Relaxed structures from a DFT study of Al(Me-amd)(CH3) adsorbed on Ni(111)

They can include metastable forms and reference structures, such as a clean host or a free molecule. Learned potentials proposed many of the starting structures, and made any amorphous part.

A slab (AlC5H12N2Ni64, net moment 38.1 μB), relaxed in rev-vdW-DF2 with the first 32 atoms held:
84
Lattice="9.8909 0 0 -4.9455 8.5658 0 0 0 25" pbc="T T F"
Ni 0 0 6
Ni 2.473 0 6
Ni 4.946 0 6
Ni 7.418 0 6
Ni -1.236 2.141 6
Ni 1.236 2.141 6
Ni 3.709 2.141 6
Ni 6.182 2.141 6
Ni -2.473 4.283 6
Ni 0 4.283 6
Ni 2.473 4.283 6
Ni 4.946 4.283 6
Ni -3.709 6.424 6
Ni -1.236 6.424 6
Ni 1.236 6.424 6
Ni 3.709 6.424 6
Ni 0 1.428 8.019
Ni 2.473 1.428 8.019
Ni 4.946 1.428 8.019
Ni 7.418 1.428 8.019
Ni -1.236 3.569 8.019
Ni 1.236 3.569 8.019
Ni 3.709 3.569 8.019
Ni 6.182 3.569 8.019
Ni -2.473 5.71 8.019
Ni 0 5.71 8.019
Ni 2.473 5.71 8.019
Ni 4.946 5.71 8.019
Ni -3.709 7.852 8.019
Ni -1.236 7.852 8.019
Ni 1.236 7.852 8.019
Ni 3.709 7.852 8.019
Ni 1.248 0.714 10.029
Ni 3.723 0.71 10.014
Ni 8.657 0.711 10.016
Ni 0.008 2.856 10.023
Ni 2.481 2.859 10.014
Ni 1.241 4.993 10.031
Ni -2.463 7.135 10.024
Ni 0.004 7.135 10.032
Ni 2.47 7.131 10.013
Ni 4.948 7.132 10.016
Ni 6.183 0.731 10.051
Ni 4.969 2.862 10.071
Ni 7.418 2.86 10.05
Ni -1.249 4.983 10.056
Ni 3.73 4.978 10.053
Ni 6.19 4.984 10.051
Ni 0.014 0 12.013
Ni 2.486 0.001 12.032
Ni -1.187 2.127 11.991
Ni 1.25 2.14 12.032
Ni 3.683 2.12 11.998
Ni 0 4.28 12.03
Ni 2.458 4.271 12.032
Ni -1.233 6.417 12.029
Ni 1.233 6.417 12.03
Ni 3.691 6.442 11.999
Ni -3.693 6.462 11.989
Ni 2.487 8.531 11.999
Ni -0.012 8.553 12.033
Ni 6.24 2.095 12.15
Ni 4.936 4.343 12.154
Ni 7.403 4.268 12.209
N 6.526 2.443 14.071
Al 4.56 2.609 14.118
C 6.729 3.874 14.084
N 5.383 4.402 14.073
H 8.487 1.683 14.484
H 5.687 6.482 14.491
H 7.136 0.541 14.684
H 4.028 5.868 14.688
C 7.439 1.589 14.827
C 5.089 5.615 14.832
H -1.179 4.005 14.929
H -2.072 5.535 14.93
C -2.171 4.451 15.069
H 3.574 0.977 15.83
C 3.655 2.074 15.778
H 2.633 2.481 15.807
H 7.394 1.831 15.905
H 5.276 5.454 15.909
H 7.386 4.255 16.108
H 4.197 2.425 16.672

A slab (AlC5H12N2Ni64, net moment 38.7 μB), relaxed in rev-vdW-DF2 with the first 32 atoms held:
84
Lattice="9.8909 0 0 -4.9455 8.5658 0 0 0 25" pbc="T T F"
Ni 0 0 6
Ni 2.473 0 6
Ni 4.946 0 6
Ni 7.418 0 6
Ni -1.236 2.141 6
Ni 1.236 2.141 6
Ni 3.709 2.141 6
Ni 6.182 2.141 6
Ni -2.473 4.283 6
Ni 0 4.283 6
Ni 2.473 4.283 6
Ni 4.946 4.283 6
Ni -3.709 6.424 6
Ni -1.236 6.424 6
Ni 1.236 6.424 6
Ni 3.709 6.424 6
Ni 0 1.428 8.019
Ni 2.473 1.428 8.019
Ni 4.946 1.428 8.019
Ni 7.418 1.428 8.019
Ni -1.236 3.569 8.019
Ni 1.236 3.569 8.019
Ni 3.709 3.569 8.019
Ni 6.182 3.569 8.019
Ni -2.473 5.71 8.019
Ni 0 5.71 8.019
Ni 2.473 5.71 8.019
Ni 4.946 5.71 8.019
Ni -3.709 7.852 8.019
Ni -1.236 7.852 8.019
Ni 1.236 7.852 8.019
Ni 3.709 7.852 8.019
Ni 1.236 0.708 10.02
Ni 3.713 0.711 10.026
Ni 6.187 0.704 10.028
Ni 8.659 0.713 10.025
Ni 2.475 2.849 10.015
Ni 4.95 2.853 10.031
Ni 7.424 2.856 10.024
Ni 1.228 4.987 10.044
Ni 3.716 5 10.018
Ni 6.189 4.992 10.024
Ni -0.021 7.127 10.046
Ni 2.482 7.135 10.013
Ni 4.949 7.131 10.031
Ni 0.004 2.875 10.057
Ni -1.219 5.002 10.086
Ni -2.452 7.119 10.061
Ni 2.467 0.011 12.003
Ni 4.954 0.017 12.017
Ni 7.427 0 12.033
Ni 1.257 2.119 12.005
Ni 3.716 2.139 12.031
Ni 6.182 2.135 12.032
Ni 8.647 2.121 12.009
Ni 2.515 4.256 12.009
Ni 4.946 4.275 12.034
Ni 7.393 4.261 12.009
Ni 6.16 6.415 12.012
Ni 1.252 6.47 11.98
Ni 4.943 8.557 12.023
Ni 3.699 6.414 12.052
Ni 0.004 4.255 12.201
Ni -1.228 6.435 12.232
Al 1.669 5.292 13.945
N -1.363 6.254 14.164
N -0.082 4.316 14.261
H -1.972 8.247 14.333
H 0.986 2.52 14.457
H -0.74 2.358 14.83
C -1.02 5.166 14.818
C 0.133 3.024 14.941
H -3.196 7.08 14.881
C -2.114 7.296 14.872
C 2.357 5.732 15.737
H 3.321 6.256 15.654
H -1.752 7.437 15.904
H 0.37 3.151 16.011
H -1.969 3.781 16.141
C -1.604 4.818 16.161
H 2.51 4.828 16.348
H 1.656 6.394 16.274
H -2.445 5.466 16.419
H -0.846 4.883 16.959

A slab (AlC5H12N2Ni64, net moment 38.3 μB), relaxed in rev-vdW-DF2 with the first 32 atoms held:
84
Lattice="9.8909 0 0 -4.9455 8.5658 0 0 0 25" pbc="T T F"
Ni 0 0 6
Ni 2.473 0 6
Ni 4.946 0 6
Ni 7.418 0 6
Ni -1.236 2.141 6
Ni 1.236 2.141 6
Ni 3.709 2.141 6
Ni 6.182 2.141 6
Ni -2.473 4.283 6
Ni 0 4.283 6
Ni 2.473 4.283 6
Ni 4.946 4.283 6
Ni -3.709 6.424 6
Ni -1.236 6.424 6
Ni 1.236 6.424 6
Ni 3.709 6.424 6
Ni 0 1.428 8.019
Ni 2.473 1.428 8.019
Ni 4.946 1.428 8.019
Ni 7.418 1.428 8.019
Ni -1.236 3.569 8.019
Ni 1.236 3.569 8.019
Ni 3.709 3.569 8.019
Ni 6.182 3.569 8.019
Ni -2.473 5.71 8.019
Ni 0 5.71 8.019
Ni 2.473 5.71 8.019
Ni 4.946 5.71 8.019
Ni -3.709 7.852 8.019
Ni -1.236 7.852 8.019
Ni 1.236 7.852 8.019
Ni 3.709 7.852 8.019
Ni 3.714 0.711 10.02
Ni 6.195 0.721 10.024
Ni 8.674 0.695 10.046
Ni 4.955 2.862 10.018
Ni 7.416 2.869 10.003
Ni -1.225 4.983 10.032
Ni 1.237 4.986 10.037
Ni 3.712 4.984 10.018
Ni -2.466 7.139 10.037
Ni 0.005 7.137 10.023
Ni 2.473 7.14 10.028
Ni 4.954 7.133 10.035
Ni 1.237 0.697 10.057
Ni 0.03 2.836 10.051
Ni 2.463 2.832 10.051
Ni 6.193 5.029 10.069
Ni 7.382 0.002 12.045
Ni 3.763 2.153 11.997
Ni 6.19 2.157 12.026
Ni 8.616 2.162 11.965
Ni -2.471 4.295 12.034
Ni 2.475 4.268 12.021
Ni 4.952 4.289 12.022
Ni -1.199 6.395 12.01
Ni 1.232 6.408 12.033
Ni 3.655 6.374 11.992
Ni 0.033 8.562 12.014
Ni 2.573 0.002 12.076
Ni 0.008 4.254 12.058
Ni -3.696 6.475 12.149
Ni 4.837 8.512 12.13
Ni 1.287 2.093 12.187
N -4.098 7.711 13.633
C 1.956 0.033 13.941
Al -0.434 1.556 13.996
N 1.504 1.386 14.116
H 4.27 6.522 14.488
H 3.36 2.335 14.601
H -1.724 7.034 14.694
C 5.207 7.005 14.8
H 3.905 0.092 14.895
H 1.892 3.282 14.925
C -1.971 8.078 14.935
C 2.318 2.269 14.963
H 5.891 6.229 15.18
H 4.99 7.719 15.617
H 7.776 1.001 15.843
C 8.602 1.724 15.76
H 8.164 2.73 15.864
H 2.32 1.917 16.009
H -2.365 8.122 15.969
H -0.594 1.561 16.598

A slab (AlC5H12N2Ni64, net moment 38.8 μB), relaxed in rev-vdW-DF2 with the first 32 atoms held:
84
Lattice="9.8909 0 0 -4.9455 8.5658 0 0 0 25" pbc="T T F"
Ni 0 0 6
Ni 2.473 0 6
Ni 4.946 0 6
Ni 7.418 0 6
Ni -1.236 2.141 6
Ni 1.236 2.141 6
Ni 3.709 2.141 6
Ni 6.182 2.141 6
Ni -2.473 4.283 6
Ni 0 4.283 6
Ni 2.473 4.283 6
Ni 4.946 4.283 6
Ni -3.709 6.424 6
Ni -1.236 6.424 6
Ni 1.236 6.424 6
Ni 3.709 6.424 6
Ni 0 1.428 8.019
Ni 2.473 1.428 8.019
Ni 4.946 1.428 8.019
Ni 7.418 1.428 8.019
Ni -1.236 3.569 8.019
Ni 1.236 3.569 8.019
Ni 3.709 3.569 8.019
Ni 6.182 3.569 8.019
Ni -2.473 5.71 8.019
Ni 0 5.71 8.019
Ni 2.473 5.71 8.019
Ni 4.946 5.71 8.019
Ni -3.709 7.852 8.019
Ni -1.236 7.852 8.019
Ni 1.236 7.852 8.019
Ni 3.709 7.852 8.019
Ni 1.243 0.724 10.048
Ni 3.713 0.723 10.046
Ni 6.187 0.712 10.022
Ni 8.659 0.713 10.022
Ni 7.424 2.856 10.019
Ni -1.23 4.988 10.031
Ni 1.231 4.995 10.006
Ni 3.725 4.994 10.006
Ni 6.186 4.988 10.033
Ni -2.468 7.136 10.028
Ni 0.002 7.133 10.027
Ni 2.478 7.129 10.033
Ni 4.953 7.133 10.028
Ni 0.025 2.847 10.062
Ni 2.479 2.833 10.072
Ni 4.931 2.846 10.06
Ni 6.208 2.14 12.009
Ni 8.643 2.141 12.009
Ni -2.468 4.279 12.032
Ni 0.01 4.3 12.034
Ni 2.478 4.338 11.957
Ni 4.944 4.297 12.036
Ni -1.232 6.414 12.032
Ni 1.239 6.425 12.035
Ni 3.718 6.425 12.036
Ni 6.187 6.414 12.034
Ni -2.468 8.529 12.008
Ni 0.022 8.544 12.003
Ni 4.936 8.547 12.004
Ni 2.479 8.559 12.023
Ni 1.221 2.129 12.187
Ni 3.739 2.123 12.185
Al 2.516 3.561 14.094
N 1.367 1.911 14.313
N 3.606 1.87 14.308
H 5.223 0.511 14.628
H -0.295 0.61 14.649
C 2.474 1.195 14.638
H 5.63 2.24 14.645
H -0.642 2.352 14.653
C 4.868 1.507 14.948
C 0.095 1.596 14.96
H -3.397 7.921 15.222
H -1.612 7.887 15.217
C -2.492 8.504 15.439
C 2.549 4.602 15.762
H 3.456 5.224 15.803
H 1.683 5.281 15.806
H 4.77 1.523 16.048
H 0.197 1.62 16.059
H 2.46 0.179 16.518
H 2.53 3.955 16.654

A slab (AlC5H12N2Ni64, net moment 37.8 μB), relaxed in rev-vdW-DF2 with the first 32 atoms held:
84
Lattice="9.8909 0 0 -4.9455 8.5658 0 0 0 25" pbc="T T F"
Ni 0 0 6
Ni 2.473 0 6
Ni 4.946 0 6
Ni 7.418 0 6
Ni -1.236 2.141 6
Ni 1.236 2.141 6
Ni 3.709 2.141 6
Ni 6.182 2.141 6
Ni -2.473 4.283 6
Ni 0 4.283 6
Ni 2.473 4.283 6
Ni 4.946 4.283 6
Ni -3.709 6.424 6
Ni -1.236 6.424 6
Ni 1.236 6.424 6
Ni 3.709 6.424 6
Ni 0 1.428 8.019
Ni 2.473 1.428 8.019
Ni 4.946 1.428 8.019
Ni 7.418 1.428 8.019
Ni -1.236 3.569 8.019
Ni 1.236 3.569 8.019
Ni 3.709 3.569 8.019
Ni 6.182 3.569 8.019
Ni -2.473 5.71 8.019
Ni 0 5.71 8.019
Ni 2.473 5.71 8.019
Ni 4.946 5.71 8.019
Ni -3.709 7.852 8.019
Ni -1.236 7.852 8.019
Ni 1.236 7.852 8.019
Ni 3.709 7.852 8.019
Ni 1.24 0.709 10.036
Ni 3.721 0.715 10.027
Ni 6.19 0.713 10.024
Ni 8.66 0.715 10.037
Ni 2.465 2.835 10.046
Ni 4.944 2.862 10.022
Ni 7.425 2.853 10.02
Ni 1.218 4.977 10.05
Ni 3.723 5.01 10.003
Ni 6.183 5.003 10.017
Ni -2.464 7.125 10.018
Ni 0.012 7.128 10.037
Ni 2.474 7.125 10.031
Ni 0.011 2.839 10.057
Ni -1.216 4.975 10.052
Ni 4.948 7.171 10.07
Ni 3.761 2.143 12.047
Ni 6.165 2.14 12.013
Ni 2.525 4.304 11.967
Ni 4.95 4.298 12.026
Ni 7.378 4.297 11.998
Ni -3.701 6.429 12.024
Ni -1.223 6.411 12.021
Ni 3.723 6.437 12.035
Ni -2.4 8.513 11.992
Ni 2.453 8.538 12.01
Ni 0.021 8.55 12.033
Ni 0.005 0.051 12.149
Ni 1.361 2.086 12.13
Ni 8.573 2.149 12.076
Ni 1.243 6.397 12.057
Ni -0.037 4.236 12.189
N 0.409 1.286 13.634
C -0.699 2.175 13.939
Al 1.694 3.689 13.996
N -0.243 3.527 14.117
H 1.931 0.094 14.486
H -2.096 4.481 14.601
H 7.924 0.612 14.691
C 0.995 0.579 14.8
C 8.172 1.655 14.933
H 7.243 2.238 14.893
H -0.626 5.423 14.926
C -1.054 4.412 14.963
H -4.635 8.371 15.182
H 1.217 1.293 15.616
H 3.473 3.269 15.785
C 2.553 3.873 15.756
H 2.849 4.924 15.909
H 8.568 1.698 15.966
H -1.058 4.059 16.01
H 1.906 3.572 16.593
